Relaxed point defects in CaO2 (C2/c)

Each is one defect in a periodic cell, named by the atoms that it adds and removes. Nearby atoms may have rearranged, and its site needn't be the most stable one. Unless it was free, the lattice is the bulk crystal's, which may come from another functional.

One interstitial O atom (Ca24O49, charge -3, atomic moments summing to 0.9 μB), loosely relaxed in r2SCAN:
73
Lattice="-6.5579 5.4538 6.3028 6.5579 5.4538 -6.3028 -6.9763 5.4538 -6.0264" pbc="T T T"
Ca -1.156 9.615 -10.826
O -0.674 8.558 -8.701
O -4.008 10.391 -8.665
Ca -2.809 8.594 -7.643
Ca -2.829 12.258 -7.64
O 1.784 8.595 -6.795
O -1.512 6.77 -6.616
O -1.663 10.392 -6.641
O -4.941 12.173 -6.61
O -5.002 8.694 -6.521
O 4.48 5.96 -5.724
O 1.165 7.799 -5.675
O -2.173 5.997 -5.519
O -5.562 7.778 -5.478
O -2.261 9.583 -5.523
O -5.648 11.456 -5.495
O -5.511 14.89 -5.544
Ca 2.382 5.973 -4.702
Ca -0.968 4.155 -4.56
Ca -0.987 7.823 -4.565
Ca -7.947 11.372 -4.563
Ca -0.995 11.439 -4.639
Ca -4.347 5.93 -4.537
Ca -4.425 9.595 -4.483
Ca -4.409 13.207 -4.506
Ca -7.677 7.619 -4.35
O 3.566 7.791 -3.751
O 3.59 4.115 -3.736
O -6.407 5.799 -3.744
O 0.274 9.634 -3.709
O -3.125 4.095 -3.563
O 0.247 5.992 -3.624
O -3.166 11.403 -3.553
O -3.158 7.778 -3.539
O -6.559 9.663 -3.468
O -6.608 13.204 -3.502
O -0.373 3.084 -2.569
O -0.377 10.435 -2.614
O -3.804 4.848 -2.458
O -0.416 6.768 -2.517
O -3.838 12.175 -2.455
O -3.828 8.542 -2.433
O -10.533 8.626 -2.366
O -7.281 10.437 -2.409
O -7.384 6.896 -2.189
O -10.611 12.261 -1.736
Ca 0.839 4.933 -1.575
Ca -6.078 5.05 -1.565
Ca 0.865 8.596 -1.628
Ca 0.761 1.32 -1.503
Ca -2.567 3.046 -1.476
Ca -2.612 10.333 -1.5
Ca -6.109 8.605 -1.424
Ca -6.009 12.233 -1.432
Ca -2.66 6.615 -1.329
Ca -9.37 10.432 -1.293
O -1.162 8.853 -0.664
O -1.184 4.698 -0.626
O -4.974 6.86 -0.623
O -1.357 1.159 -0.549
O -4.793 10.419 -0.482
O -8.233 8.668 -0.257
O -11.525 10.364 -0.278
O -1.891 7.995 0.33
O -1.659 3.803 0.459
O -5.622 6.098 0.476
O -5.418 9.636 0.637
O -3.009 5.921 0.707
O -8.814 7.794 0.802
Ca -4.084 4.281 1.513
Ca -4.107 7.676 1.46
O -6.272 7.76 2.619
O -3.143 6.241 2.97

Ca in place of one O atom (Ca25O47, charge +2), relaxed in r2SCAN:
72
Lattice="-6.5579 5.4538 6.3028 6.5579 5.4538 -6.3028 -6.9763 5.4538 -6.0264" pbc="T T T"
Ca -1.248 9.73 -10.667
O -0.683 8.522 -8.702
O -4.062 10.364 -8.567
Ca -2.831 8.55 -7.657
Ca -2.719 12.157 -7.728
Ca 0.432 10.228 -7.595
O -1.507 6.772 -6.816
O 1.842 8.58 -6.753
O -1.631 10.351 -6.626
O -4.955 12.183 -6.595
O -4.979 8.344 -6.382
O 4.509 6.002 -5.754
O -1.956 5.895 -5.713
O 1.157 7.834 -5.657
O -2.261 9.562 -5.536
O -5.644 11.416 -5.503
O -5.596 15.164 -5.52
O -5.652 7.545 -5.301
Ca -3.999 5.842 -4.98
Ca 2.388 6.036 -4.601
Ca -0.957 7.797 -4.615
Ca -4.36 9.716 -4.551
Ca -1.031 11.438 -4.588
Ca -4.416 13.263 -4.558
Ca -0.99 4.139 -4.506
Ca -7.958 7.813 -4.533
Ca -7.782 11.498 -4.498
O 3.562 4.159 -3.663
O 3.588 7.845 -3.691
O 0.221 9.63 -3.655
O 0.214 5.981 -3.589
O -3.2 7.775 -3.601
O -3.158 11.466 -3.569
O -3.207 4.235 -3.535
O -6.549 13.284 -3.524
O -6.501 9.35 -3.409
Ca -5.371 7.078 -3.029
O -7.299 6.205 -2.836
O -4.035 5.111 -2.633
O -0.424 3.092 -2.491
O -0.462 6.757 -2.506
O -3.765 8.603 -2.475
O -7.133 10.366 -2.494
O -0.461 10.359 -2.543
O -3.823 12.227 -2.474
O -10.611 8.573 -2.302
O -10.599 12.181 -2.31
Ca 0.766 8.541 -1.551
Ca -2.622 3.139 -1.498
Ca 0.784 4.921 -1.538
Ca -9.307 10.347 -1.487
Ca -2.578 10.415 -1.475
Ca -5.926 12.244 -1.452
Ca -2.543 6.786 -1.441
Ca -6.119 8.855 -1.099
O -1.408 1.339 -0.554
O -4.907 6.864 -0.635
O -1.402 4.955 -0.546
O -1.369 8.604 -0.466
O -11.501 10.328 -0.429
O -8.178 8.556 -0.347
O -4.743 10.446 -0.348
O -5.428 6.078 0.54
O -2.061 4.229 0.582
O -2.056 7.838 0.62
O -8.816 7.807 0.764
O -5.38 9.705 0.799
Ca -4.205 4.199 1.638
Ca -4.178 7.821 1.655
O -2.966 6.001 2.58
O -6.339 7.783 2.691
Ca -5.808 6.69 4.745

Ca in place of one O atom (Ca25O47, charge -2), relaxed in r2SCAN:
72
Lattice="-6.5579 5.4538 6.3028 6.5579 5.4538 -6.3028 -6.9763 5.4538 -6.0264" pbc="T T T"
Ca -0.965 9.874 -10.91
O -0.587 8.751 -8.82
O -3.959 10.507 -8.69
Ca -2.945 8.674 -7.648
Ca -2.713 12.263 -7.649
O -1.574 6.915 -6.915
O 1.798 8.631 -6.76
O -4.937 8.562 -6.597
O -1.645 10.448 -6.6
O -4.914 12.121 -6.643
O -1.735 5.769 -5.984
O -5.338 14.863 -5.771
O 4.441 6.004 -5.734
O 1.095 7.923 -5.648
O -2.188 9.602 -5.511
O -5.582 11.389 -5.514
Ca -3.946 5.738 -5.107
O -6.159 6.383 -4.921
Ca -1.06 7.713 -4.659
Ca 2.346 6.071 -4.609
Ca -7.744 11.497 -4.591
Ca -4.38 13.16 -4.556
Ca -0.991 4.143 -4.461
Ca -7.869 7.759 -4.458
Ca -4.264 9.468 -4.542
Ca -1.01 11.419 -4.464
O -3.13 7.429 -4.028
O 3.663 4.24 -3.76
O 3.592 7.84 -3.776
O 0.217 5.965 -3.565
O -6.518 9.51 -3.643
O 0.181 9.585 -3.609
O -6.536 13.337 -3.577
O -3.237 4.191 -3.52
O -3.194 11.4 -3.51
Ca -5.186 7.053 -3.061
O -7.12 10.372 -2.573
O -0.483 3.081 -2.455
O -4.027 5.011 -2.533
O -0.467 6.723 -2.483
O -0.457 10.356 -2.473
O -3.866 12.229 -2.457
O -10.571 8.589 -2.378
O -10.558 12.203 -2.39
O -7.216 6.784 -2.243
O -4.124 8.707 -1.996
Ca -2.611 6.975 -1.617
Ca 0.793 8.476 -1.648
Ca -9.262 10.382 -1.597
Ca -2.657 3.187 -1.481
Ca 0.888 4.807 -1.506
Ca -6.007 12.328 -1.488
Ca -2.787 10.355 -1.416
Ca 0.785 1.32 -1.269
Ca -6.146 4.948 -1.209
Ca -6.161 8.786 -1.12
O -1.535 1.362 -0.551
O -1.442 5.017 -0.58
O -11.416 10.244 -0.617
O -1.311 8.668 -0.519
O -4.834 6.805 -0.387
O -8.328 8.663 -0.182
O -5.036 10.632 -0.222
O -2.039 4.218 0.557
O -1.99 7.88 0.561
O -5.446 5.992 0.738
O -8.79 7.742 0.889
O -5.43 9.672 0.854
Ca -4.203 4.225 1.63
Ca -4.129 7.858 1.631
O -2.915 6.017 2.497
O -6.316 7.796 2.761

Ca in place of one O atom (Ca25O47, charge -4), loosely relaxed in r2SCAN:
72
Lattice="-6.5579 5.4538 6.3028 6.5579 5.4538 -6.3028 -6.9763 5.4538 -6.0264" pbc="T T T"
Ca -0.896 10.108 -10.665
O -0.588 8.714 -8.776
O -3.971 10.48 -8.794
Ca 0.584 6.973 -7.822
Ca -2.896 8.617 -7.766
Ca -2.706 12.155 -7.772
O -1.54 6.809 -6.903
O -4.888 8.635 -6.759
O 1.81 8.593 -6.693
O -1.674 10.298 -6.712
O -4.905 12.101 -6.666
O -1.82 5.743 -5.895
O 4.47 6.076 -5.744
O 1.039 7.925 -5.599
O -5.606 11.37 -5.554
O -5.448 14.862 -5.587
O -2.167 9.557 -5.527
O -6.076 6.596 -4.977
Ca -4.307 9.404 -4.781
Ca -3.903 5.506 -4.678
Ca 2.366 6.161 -4.635
Ca -1.114 7.672 -4.63
Ca -7.903 7.845 -4.559
Ca -7.769 11.584 -4.635
Ca -4.213 13.088 -4.618
Ca -0.933 11.328 -4.457
O -2.913 3.737 -3.865
O 3.649 4.205 -3.857
O -3.199 7.552 -3.925
O 0.197 5.954 -3.588
O -6.529 13.366 -3.596
O -6.464 9.424 -3.491
O -3.232 11.205 -3.512
O 0.077 9.466 -3.449
Ca -5.311 7.156 -2.989
O -7.161 10.484 -2.66
O -7.358 6.399 -2.556
O -0.448 6.709 -2.468
O -3.896 12.093 -2.494
O -0.434 3.091 -2.388
O -0.433 10.372 -2.35
O -10.572 12.177 -2.377
O -4.243 5.338 -2.274
O -10.644 8.575 -2.332
Ca -2.789 3.384 -1.698
O -4.1 8.649 -1.696
Ca 0.885 4.828 -1.595
Ca -2.637 6.828 -1.613
Ca 0.754 8.477 -1.5
Ca -9.367 10.368 -1.5
Ca -2.65 10.403 -1.359
Ca 0.869 1.336 -1.241
Ca -6.054 5.027 -1.07
Ca -6.253 9.113 -1.128
O -4.698 7.609 -0.742
O -1.57 1.465 -0.589
O -1.397 5.005 -0.598
O -1.338 8.644 -0.412
O -11.392 10.204 -0.398
O -8.279 8.571 -0.346
O -4.931 10.74 -0.281
O -2.043 4.286 0.559
O -8.608 7.457 0.569
O -2.087 7.79 0.557
O -5.406 9.84 0.827
O -5.49 5.947 0.901
Ca -4.239 7.757 1.559
Ca -4.297 4.285 1.668
Ca -7.49 9.435 1.792
O -2.895 5.98 2.543
O -2.957 2.474 2.556
O -6.319 7.743 2.834

Ca in place of one O atom (Ca25O47, charge +1, atomic moments summing to 0.9 μB), loosely relaxed in r2SCAN:
72
Lattice="-6.5579 5.4538 6.3028 6.5579 5.4538 -6.3028 -6.9763 5.4538 -6.0264" pbc="T T T"
Ca -1.215 9.739 -10.687
O -0.659 8.527 -8.716
O -4.007 10.438 -8.663
Ca -2.83 8.594 -7.687
Ca -2.709 12.173 -7.717
Ca 0.407 10.219 -7.535
O -1.503 6.795 -6.809
O -4.906 8.624 -6.732
O 1.849 8.574 -6.747
O -1.653 10.353 -6.585
O -4.944 12.177 -6.616
O 4.519 5.99 -5.769
O -1.987 5.929 -5.709
O 1.138 7.85 -5.653
O -2.252 9.56 -5.481
O -5.653 11.43 -5.525
O -5.569 15.096 -5.546
O -5.736 7.338 -5.106
Ca -4.043 5.834 -4.964
Ca -4.445 9.575 -4.668
Ca 2.404 6.061 -4.635
Ca -0.978 7.807 -4.605
Ca -4.403 13.223 -4.568
Ca -0.998 4.16 -4.511
Ca -7.915 7.784 -4.534
Ca -1.042 11.445 -4.542
Ca -7.766 11.47 -4.506
O 3.584 4.175 -3.729
O 3.601 7.863 -3.704
O 0.219 5.999 -3.609
O 0.219 9.636 -3.632
O -3.215 11.391 -3.586
O -3.22 4.223 -3.522
O -3.201 7.763 -3.546
O -6.538 13.276 -3.538
O -6.538 9.372 -3.389
Ca -5.403 7.025 -2.976
O -7.348 6.175 -2.725
O -4.046 5.08 -2.6
O -0.472 3.101 -2.512
O -0.465 6.763 -2.52
O -7.137 10.397 -2.46
O -0.425 10.398 -2.513
O -3.817 12.21 -2.486
O -3.808 8.587 -2.439
O -10.599 8.577 -2.305
O -10.567 12.187 -2.34
Ca 0.813 4.913 -1.573
Ca 0.771 8.544 -1.556
Ca -2.625 3.137 -1.499
Ca -9.308 10.368 -1.479
Ca -2.577 10.402 -1.496
Ca -5.922 12.245 -1.46
Ca 0.809 1.343 -1.442
Ca -2.546 6.779 -1.438
Ca -6.101 8.859 -1.113
O -1.427 1.339 -0.576
O -1.402 4.954 -0.556
O -4.91 6.847 -0.572
O -1.37 8.597 -0.474
O -11.485 10.305 -0.437
O -4.744 10.459 -0.355
O -8.165 8.581 -0.333
O -2.052 4.213 0.571
O -5.433 6.051 0.595
O -2.044 7.821 0.616
O -8.803 7.817 0.77
O -5.381 9.715 0.793
Ca -4.199 4.202 1.651
Ca -4.18 7.821 1.668
O -2.943 5.983 2.559
O -6.337 7.804 2.695

Ca in place of one O atom (Ca25O47, charge -1, atomic moments summing to 0.9 μB), loosely relaxed in r2SCAN:
72
Lattice="-6.5579 5.4538 6.3028 6.5579 5.4538 -6.3028 -6.9763 5.4538 -6.0264" pbc="T T T"
Ca -0.999 9.853 -10.897
O -0.597 8.713 -8.805
O -3.95 10.495 -8.708
Ca -2.924 8.66 -7.655
Ca -2.737 12.261 -7.65
Ca 0.399 10.355 -7.493
O -1.512 6.861 -6.893
O 1.802 8.614 -6.75
O -4.921 8.563 -6.6
O -1.653 10.436 -6.576
O -4.919 12.118 -6.634
O -1.93 5.912 -5.837
O 4.454 6.004 -5.761
O 1.106 7.874 -5.653
O -5.384 14.875 -5.734
O -2.204 9.588 -5.492
O -5.612 11.4 -5.516
Ca -4.036 5.736 -5.036
O -6.182 6.422 -4.909
Ca 2.363 6.042 -4.652
Ca -1.042 7.764 -4.626
Ca -4.324 9.542 -4.613
Ca -7.749 11.489 -4.562
Ca -4.386 13.169 -4.562
Ca -0.998 4.172 -4.476
Ca -7.917 7.768 -4.46
Ca -1.004 11.452 -4.492
O -3.19 7.547 -3.86
O 3.671 4.229 -3.775
O 3.559 7.831 -3.764
O 0.227 5.978 -3.591
O -6.515 9.455 -3.571
O 0.2 9.607 -3.627
O -6.532 13.321 -3.568
O -3.234 4.192 -3.514
O -3.177 11.412 -3.547
Ca -5.283 7.029 -3.032
O -0.479 3.088 -2.473
O -4.039 5.031 -2.548
O -0.464 6.733 -2.509
O -7.126 10.362 -2.542
O -0.434 10.373 -2.495
O -3.841 12.217 -2.473
O -10.567 8.605 -2.361
O -10.555 12.213 -2.373
O -7.247 6.723 -2.22
O -4.015 8.685 -2.168
Ca 0.804 8.486 -1.641
Ca -2.649 3.172 -1.48
Ca 0.901 4.805 -1.529
Ca -2.573 6.884 -1.538
Ca -9.276 10.411 -1.545
Ca -2.668 10.378 -1.469
Ca -5.963 12.296 -1.498
Ca 0.8 1.334 -1.273
Ca -6.182 8.736 -1.144
O -1.511 1.368 -0.567
O -1.421 4.993 -0.571
O -11.417 10.245 -0.567
O -1.312 8.644 -0.522
O -4.805 6.82 -0.438
O -4.909 10.509 -0.328
O -8.279 8.691 -0.224
O -2.046 4.221 0.562
O -1.992 7.863 0.563
O -5.422 6.032 0.693
O -5.44 9.672 0.796
O -8.796 7.808 0.851
Ca -4.199 4.221 1.638
Ca -4.137 7.861 1.653
O -2.919 6.016 2.517
O -6.321 7.821 2.728

Ca in place of one O atom (Ca25O47, charge -3, atomic moments summing to 0.9 μB), loosely relaxed in r2SCAN:
72
Lattice="-6.5579 5.4538 6.3028 6.5579 5.4538 -6.3028 -6.9763 5.4538 -6.0264" pbc="T T T"
Ca -0.926 9.889 -10.873
O -0.556 8.776 -8.815
O -3.95 10.492 -8.762
Ca 0.553 6.919 -7.799
Ca -2.905 8.64 -7.757
Ca -2.738 12.236 -7.697
O -1.572 6.871 -6.919
O -4.903 8.587 -6.693
O 1.783 8.615 -6.723
O -1.655 10.387 -6.729
O -4.888 12.104 -6.656
O -1.816 5.782 -5.938
O 4.455 6.015 -5.723
O -5.373 14.84 -5.696
O 1.059 7.902 -5.629
O -2.146 9.584 -5.589
O -5.601 11.4 -5.544
Ca -3.942 5.61 -4.87
O -6.173 6.422 -4.908
Ca -4.26 9.507 -4.787
Ca 2.325 6.067 -4.659
Ca -1.087 7.696 -4.663
Ca -7.746 11.516 -4.591
Ca -4.271 13.136 -4.557
Ca -0.978 4.043 -4.453
Ca -7.903 7.803 -4.453
Ca -0.913 11.339 -4.466
O -3.178 7.577 -3.987
O 3.648 4.208 -3.837
O 3.544 7.849 -3.78
O -3.04 3.931 -3.688
O 0.205 5.924 -3.605
O -6.393 9.474 -3.566
O -6.512 13.345 -3.579
O 0.072 9.469 -3.483
O -3.217 11.262 -3.498
Ca -5.223 7.195 -3.076
O -7.152 10.374 -2.622
O -0.416 6.689 -2.49
O -3.871 12.132 -2.46
O -0.464 3.083 -2.383
O -4.144 5.274 -2.353
O -10.607 8.593 -2.372
O -0.451 10.355 -2.376
O -10.576 12.195 -2.406
O -7.247 6.9 -2.228
O -4.071 8.598 -1.691
Ca -2.721 3.269 -1.551
Ca 0.901 4.803 -1.57
Ca -2.535 6.834 -1.628
Ca 0.801 8.458 -1.583
Ca -9.342 10.403 -1.557
Ca -2.681 10.382 -1.381
Ca 0.819 1.324 -1.238
Ca -6.05 5.087 -1.11
Ca -6.381 8.838 -1.094
O -4.586 7.49 -0.795
O -1.39 4.99 -0.57
O -1.551 1.405 -0.541
O -1.296 8.64 -0.485
O -11.406 10.24 -0.505
O -5.055 10.625 -0.289
O -8.493 8.707 -0.154
O -2.036 4.24 0.57
O -1.985 7.831 0.574
O -8.689 7.551 0.748
O -5.471 9.701 0.811
O -5.493 5.94 0.87
Ca -4.233 7.748 1.529
Ca -4.303 4.268 1.658
O -2.899 6.007 2.507
O -6.331 7.765 2.831

Ca in place of one O atom (Ca25O47, charge -5, atomic moments summing to 0.9 μB), loosely relaxed in r2SCAN:
72
Lattice="-6.5579 5.4538 6.3028 6.5579 5.4538 -6.3028 -6.9763 5.4538 -6.0264" pbc="T T T"
Ca -0.891 10.05 -10.728
O -0.586 8.774 -8.796
O -3.95 10.497 -8.811
Ca -2.9 8.648 -7.826
Ca -2.667 12.203 -7.763
Ca 0.387 6.992 -7.723
O -4.86 8.592 -6.79
O 1.774 8.607 -6.66
O -1.678 10.337 -6.71
O -4.847 12.103 -6.674
O -1.764 7.057 -6.6
O -1.837 5.796 -5.828
O 4.467 6.044 -5.775
O 1.024 7.918 -5.561
O -5.572 11.389 -5.567
O -5.393 14.814 -5.622
O -2.12 9.674 -5.459
O -6.101 6.401 -5.039
Ca -3.92 5.582 -4.806
Ca -4.299 9.442 -4.806
Ca 2.354 6.122 -4.668
Ca -1.128 7.749 -4.536
Ca -7.842 7.807 -4.548
Ca -4.272 13.11 -4.545
Ca -7.659 11.366 -4.405
Ca -0.916 11.376 -4.438
O 3.623 4.206 -3.895
O -3.193 7.53 -3.871
O 3.603 7.879 -3.776
O -6.211 9.078 -3.764
O -2.969 3.875 -3.734
O 0.213 5.941 -3.589
O -6.491 13.42 -3.586
O -3.224 11.286 -3.471
O 0.084 9.487 -3.402
Ca -5.321 7.163 -3.083
O -7.352 6.373 -2.556
O -0.43 6.671 -2.455
O -0.449 3.1 -2.432
O -10.596 8.571 -2.35
O -10.597 12.219 -2.442
O -3.907 12.152 -2.433
O -4.144 5.189 -2.329
O -0.448 10.392 -2.32
O -7.41 10.889 -2.274
Ca -2.735 3.262 -1.572
Ca 0.901 4.808 -1.575
Ca -2.584 6.781 -1.579
O -4.079 8.561 -1.624
Ca 0.772 8.439 -1.497
Ca -6.272 9.25 -1.468
Ca -9.353 10.474 -1.517
Ca -2.695 10.373 -1.37
Ca 0.877 1.314 -1.266
Ca -6.072 5.047 -1.107
O -4.75 7.482 -0.817
O -1.535 1.414 -0.606
O -1.373 4.937 -0.567
O -8.215 8.607 -0.364
O -1.34 8.614 -0.419
O -11.364 10.146 -0.448
O -4.923 10.741 -0.339
O -2.065 4.222 0.564
O -2.009 7.691 0.562
O -8.651 7.617 0.658
O -5.43 9.793 0.706
O -5.528 5.894 0.88
Ca -4.262 7.736 1.458
Ca -4.309 4.256 1.688
Ca -7.487 9.498 1.735
O -2.98 5.984 2.467
O -6.315 7.789 2.779

O in place of one Ca atom (Ca23O49, charge -2), loosely relaxed in r2SCAN:
72
Lattice="-6.5579 5.4538 6.3028 6.5579 5.4538 -6.3028 -6.9763 5.4538 -6.0264" pbc="T T T"
Ca -1.234 9.717 -10.767
O -0.681 8.557 -8.672
O -4.034 10.366 -8.636
Ca -2.763 12.232 -7.774
Ca -2.812 8.56 -7.668
O -4.965 8.52 -6.664
O 1.806 8.48 -6.732
O -1.611 10.359 -6.659
O -4.936 12.226 -6.678
O -1.648 6.768 -6.634
O 4.438 5.906 -5.804
O 1.093 7.738 -5.645
O -2.281 9.588 -5.552
O -5.563 11.441 -5.563
O -2.274 5.941 -5.546
O -5.617 7.693 -5.533
O -5.609 15.022 -5.507
O -6.432 8.529 -4.759
Ca 2.394 5.966 -4.704
Ca -1.019 4.124 -4.621
Ca -1.043 7.771 -4.593
Ca -1.039 11.412 -4.619
Ca -4.427 9.611 -4.484
Ca -7.716 11.301 -4.48
Ca -4.409 13.206 -4.517
Ca -4.415 5.881 -4.437
O 3.576 4.112 -3.708
O 3.468 7.803 -3.68
O 0.207 9.584 -3.685
O -3.148 4.083 -3.551
O 0.206 5.948 -3.649
O -3.195 7.712 -3.565
O -3.179 11.427 -3.539
O -6.595 13.281 -3.506
O -6.46 5.847 -3.386
O -6.023 10.48 -3.019
O -0.417 3.118 -2.554
O -0.421 6.774 -2.56
O -0.467 10.337 -2.571
O -3.825 8.494 -2.455
O -3.766 4.837 -2.412
O -7.345 10.303 -2.392
O -3.777 12.247 -2.432
O -7.175 6.594 -2.326
O -10.657 8.613 -2.283
O -10.626 12.191 -2.294
Ca 0.807 4.937 -1.568
Ca -6.053 8.53 -1.588
Ca 0.771 8.566 -1.555
Ca -2.66 10.334 -1.492
Ca -6.017 12.147 -1.46
Ca -2.512 3.052 -1.362
Ca -5.953 4.859 -1.381
Ca -2.606 6.671 -1.412
Ca -9.393 10.385 -1.34
O -1.386 1.143 -0.59
O -1.273 4.957 -0.615
O -4.804 6.769 -0.451
O -1.375 8.544 -0.514
O -8.164 8.569 -0.388
O -4.823 10.312 -0.435
O -11.567 10.426 -0.283
O -2.383 4.702 0.311
O -1.99 7.768 0.614
O -5.421 5.961 0.657
O -8.81 7.767 0.704
O -5.436 9.552 0.695
Ca -4.165 4.122 1.62
Ca -4.183 7.758 1.615
O -2.981 5.976 2.621
O -6.363 7.75 2.651
Ca -5.872 6.72 4.731

O in place of one Ca atom (Ca23O49, charge -4), loosely relaxed in r2SCAN:
72
Lattice="-6.5579 5.4538 6.3028 6.5579 5.4538 -6.3028 -6.9763 5.4538 -6.0264" pbc="T T T"
Ca -1.256 9.83 -10.675
O -0.664 8.593 -8.615
O -3.969 10.442 -8.498
Ca -2.71 12.27 -7.683
Ca -2.793 8.608 -7.555
O 1.889 8.516 -6.779
O -1.584 6.784 -6.627
O -4.916 8.608 -6.604
O -4.928 12.26 -6.579
O -1.566 10.411 -6.535
O 4.205 5.357 -5.878
O 1.209 7.715 -5.706
O -2.262 5.998 -5.54
O -5.593 7.796 -5.53
O -5.627 11.479 -5.499
O -5.656 15.086 -5.455
O -2.234 9.62 -5.443
O 4.721 6.415 -4.994
Ca 2.508 5.982 -4.655
Ca -0.935 4.233 -4.63
Ca -0.975 7.809 -4.594
Ca -4.459 5.995 -4.468
Ca -4.482 9.57 -4.526
Ca -7.783 11.397 -4.463
Ca -4.418 13.298 -4.529
Ca -1.061 11.561 -4.337
O 0.412 9.366 -3.777
O 0.293 6.052 -3.682
O -3.351 11.393 -3.687
O -3.115 4.143 -3.579
O -3.141 7.735 -3.569
O 3.538 4.078 -3.529
O 3.449 7.872 -3.492
O -6.619 13.306 -3.47
O -6.446 9.836 -3.372
O -6.369 5.931 -3.248
O -0.172 3.402 -2.665
O -0.277 10.209 -2.723
O -0.403 6.763 -2.555
O -3.977 12.18 -2.585
O -3.853 8.485 -2.486
O -3.753 4.884 -2.441
O -7.288 10.456 -2.321
O -10.58 12.222 -2.27
O -7.142 6.63 -2.203
O -10.629 8.701 -2.084
Ca -2.59 10.366 -1.643
Ca 0.718 1.379 -1.547
Ca -2.433 3.008 -1.483
Ca 0.872 5.021 -1.543
Ca -2.59 6.694 -1.451
Ca -6.032 8.527 -1.484
Ca 0.79 8.587 -1.53
Ca -5.98 12.19 -1.452
Ca -5.929 4.888 -1.282
Ca -9.392 10.43 -1.312
O -1.26 4.993 -0.606
O -1.329 8.445 -0.567
O -4.863 10.353 -0.598
O -4.738 6.756 -0.401
O -8.125 8.644 -0.342
O -11.571 10.451 -0.236
O -2.199 4.476 0.409
O -1.981 7.782 0.6
O -5.365 9.61 0.602
O -5.364 5.974 0.729
O -8.783 7.858 0.754
Ca -4.068 4.1 1.627
Ca -4.118 7.822 1.617
O -2.955 6.004 2.636
O -6.22 7.922 2.598
O -7.933 6.674 4.417

O in place of one Ca atom (Ca23O49, charge -3, atomic moments summing to 0.9 μB), relaxed in r2SCAN:
72
Lattice="-6.5579 5.4538 6.3028 6.5579 5.4538 -6.3028 -6.9763 5.4538 -6.0264" pbc="T T T"
Ca -1.241 9.688 -10.784
O -3.929 10.503 -8.771
O -0.701 8.505 -8.65
Ca -2.753 12.262 -7.761
Ca -2.886 8.62 -7.647
O -4.888 8.68 -6.771
O 1.851 8.455 -6.731
O -4.927 12.239 -6.69
O -1.654 6.779 -6.63
O -1.619 10.375 -6.618
O 4.457 5.903 -5.854
O 1.093 7.75 -5.653
O -5.589 11.471 -5.583
O -2.262 5.933 -5.541
O -2.253 9.598 -5.494
O -5.605 15.016 -5.509
O -6.075 7.375 -5.05
Ca 2.415 5.998 -4.766
Ca -4.51 9.486 -4.659
Ca -0.985 4.144 -4.63
Ca -1.044 7.777 -4.604
Ca -1.029 11.424 -4.589
Ca -7.738 11.333 -4.499
Ca -4.403 13.191 -4.533
Ca -4.432 5.867 -4.429
O -6.541 8.356 -4.242
O 3.593 4.122 -3.783
O 0.226 5.974 -3.67
O 3.499 7.85 -3.688
O 0.213 9.599 -3.678
O -3.14 4.076 -3.56
O -3.2 7.681 -3.591
O -3.213 11.395 -3.586
O -6.586 13.293 -3.509
O -6.484 5.689 -3.27
O -6.017 10.533 -3.083
O -0.429 3.144 -2.565
O -0.406 6.791 -2.574
O -0.424 10.386 -2.556
O -3.813 8.466 -2.478
O -3.784 12.236 -2.47
O -3.766 4.83 -2.421
O -7.324 10.344 -2.412
O -7.192 6.499 -2.275
O -10.644 8.637 -2.282
O -10.602 12.2 -2.324
Ca -6.055 8.497 -1.72
Ca 0.916 4.913 -1.621
Ca 0.78 8.597 -1.572
Ca -2.661 10.329 -1.546
Ca -6.015 12.13 -1.477
Ca 0.781 1.461 -1.379
Ca -2.513 3.061 -1.414
Ca -2.581 6.644 -1.42
Ca -5.968 4.79 -1.304
Ca -9.387 10.433 -1.345
O -1.429 1.159 -0.668
O -1.232 4.923 -0.611
O -4.805 6.765 -0.47
O -1.372 8.542 -0.545
O -4.838 10.286 -0.485
O -8.134 8.599 -0.411
O -11.554 10.439 -0.267
O -2.398 4.723 0.27
O -1.989 7.759 0.578
O -5.41 5.964 0.654
O -8.783 7.801 0.689
O -5.414 9.583 0.701
Ca -4.165 4.149 1.633
Ca -4.191 7.764 1.604
O -2.967 5.976 2.589
O -6.344 7.766 2.67

O in place of one Ca atom (Ca23O49, charge +1, atomic moments summing to 0.8 μB), loosely relaxed in r2SCAN:
72
Lattice="-6.5579 5.4538 6.3028 6.5579 5.4538 -6.3028 -6.9763 5.4538 -6.0264" pbc="T T T"
Ca -1.205 9.621 -10.768
O -0.561 8.583 -8.718
O -4.008 10.344 -8.637
Ca -2.728 8.544 -7.708
Ca -2.853 12.216 -7.666
O 1.889 8.49 -6.752
O -1.51 10.432 -6.767
O -1.51 6.695 -6.716
O -4.848 8.556 -6.706
O -4.98 12.153 -6.563
O 4.549 6.004 -5.771
O 1.132 7.792 -5.675
O -2.147 9.641 -5.664
O -2.21 5.978 -5.599
O -5.528 7.825 -5.596
O -5.65 11.371 -5.475
O -5.631 15.066 -5.468
Ca 2.346 5.965 -4.652
Ca -4.308 9.59 -4.689
Ca -1.018 4.154 -4.584
Ca -4.395 6.011 -4.554
Ca -0.971 7.79 -4.618
Ca -0.981 11.443 -4.618
Ca -7.825 11.48 -4.557
Ca -4.386 13.247 -4.544
O 3.639 4.157 -3.732
O -7.701 8.382 -3.732
O -3.161 4.165 -3.572
O 0.201 5.95 -3.632
O 3.266 7.706 -3.557
O -3.147 7.829 -3.584
O -6.758 9.315 -3.614
O 0.217 9.632 -3.626
O -3.169 11.4 -3.622
O -6.549 13.191 -3.51
O -6.575 5.999 -3.354
O -7.236 6.975 -2.649
O -0.435 3.077 -2.524
O -3.841 4.937 -2.488
O -0.434 6.755 -2.542
O -3.932 8.553 -2.537
O -7.092 10.284 -2.515
O -0.444 10.396 -2.515
O -3.747 12.184 -2.48
O -10.55 12.185 -2.298
O -10.643 8.623 -2.185
Ca 0.799 4.898 -1.569
Ca -2.639 10.283 -1.636
Ca -2.549 3.139 -1.469
Ca -2.613 6.745 -1.519
Ca 0.763 8.563 -1.537
Ca -5.921 12.193 -1.438
Ca -5.874 4.808 -1.319
Ca -5.927 8.551 -1.296
Ca -9.352 10.365 -1.329
O -1.367 5.003 -0.591
O -1.402 1.231 -0.476
O -4.801 6.728 -0.453
O -1.419 8.602 -0.525
O -8.087 8.544 -0.383
O -4.721 10.37 -0.436
O -11.525 10.381 -0.266
O -2.122 4.336 0.487
O -2.063 7.816 0.57
O -5.363 5.936 0.687
O -8.787 7.801 0.71
O -5.376 9.603 0.676
Ca -4.125 4.122 1.677
Ca -4.165 7.767 1.682
O -2.905 5.967 2.628
O -6.321 7.79 2.668
Ca -5.732 6.751 4.761
